Relaxed crystal structures

Hf24Ge24N (Pm), no spin, relaxed in r2SCAN:
{"group": "Pm", "cell": {"a": 8.83, "b": 11.708, "c": 8.843, "beta": 105.41}, "sites": [["Hf", "1a", 0, 0, 0], ["Hf", "1a", 0.1265, 0, 0.6286], ["Hf", "1a", 0.4931, 0, 0.5045], ["Hf", "1a", 0.6256, 0, 0.1354], ["Hf", "1b", 0.3116, 0.5, 0.1764], ["Hf", "1b", 0.4439, 0.5, 0.8098], ["Hf", "1b", 0.8154, 0.5, 0.6717], ["Hf", "1b", 0.9475, 0.5, 0.3091], ["Hf", "2c", 0.1249, 0.3349, 0.6302], ["Hf", "2c", 0.3108, 0.1684, 0.1739], ["Hf", "2c", 0.4487, 0.1663, 0.8089], ["Hf", "2c", 0.4914, 0.3327, 0.4947], ["Hf", "2c", 0.624, 0.3344, 0.132], ["Hf", "2c", 0.8135, 0.1705, 0.6793], ["Hf", "2c", 0.945, 0.1522, 0.303], ["Hf", "2c", 0.9932, 0.3343, 0.9956], ["Ge", "1a", 0.1874, 0, 0.3134], ["Ge", "1a", 0.3231, 0, 0.9571], ["Ge", "1a", 0.6672, 0, 0.8012], ["Ge", "1a", 0.8196, 0, 0.4789], ["Ge", "1b", 0.1177, 0.5, 0.848], ["Ge", "1b", 0.2749, 0.5, 0.5044], ["Ge", "1b", 0.6164, 0.5, 0.3494], ["Ge", "1b", 0.7733, 0.5, 0.0057], ["Ge", "2c", 0.1181, 0.1677, 0.8465], ["Ge", "2c", 0.1607, 0.3316, 0.3007], ["Ge", "2c", 0.2754, 0.1687, 0.5078], ["Ge", "2c", 0.3224, 0.3334, 0.9576], ["Ge", "2c", 0.6157, 0.1647, 0.3481], ["Ge", "2c", 0.6624, 0.3389, 0.797], ["Ge", "2c", 0.7645, 0.1792, 0.9878], ["Ge", "2c", 0.8231, 0.3305, 0.4526], ["N", "1a", 0.8655, 0, 0.1593]]}

Hf4O (P-43m), no spin, relaxed in r2SCAN:
{"group": "P-43m", "cell": {"a": 4.662}, "sites": [["Hf", "4e", 0.2514, 0.2514, 0.2514], ["O", "1a", 0, 0, 0]]}

Hf4N (P-43m), no spin, relaxed in r2SCAN:
{"group": "P-43m", "cell": {"a": 4.691}, "sites": [["Hf", "4e", 0.2481, 0.2481, 0.2481], ["N", "1a", 0, 0, 0]]}

Hf4O (Pm-3m), no spin, relaxed in r2SCAN:
{"group": "Pm-3m", "cell": {"a": 4.494}, "sites": [["Hf", "1a", 0, 0, 0], ["Hf", "3c", 0, 0.5, 0.5], ["O", "1b", 0.5, 0.5, 0.5]]}

Hf4N (Pm-3m), no spin, relaxed in r2SCAN:
{"group": "Pm-3m", "cell": {"a": 4.494}, "sites": [["Hf", "1a", 0, 0, 0], ["Hf", "3c", 0, 0.5, 0.5], ["N", "1b", 0.5, 0.5, 0.5]]}
